Relaxed crystal structures

U2Rh2Sn (P4/mbm), relaxed in PBE:
{"group": "P4/mbm", "cell": {"a": 7.591, "c": 3.6}, "sites": [["U", "4g", 0.1695, 0.6695, 0], ["Rh", "4h", 0.3636, 0.8636, 0.5], ["Sn", "2b", 0, 0, 0.5]]}
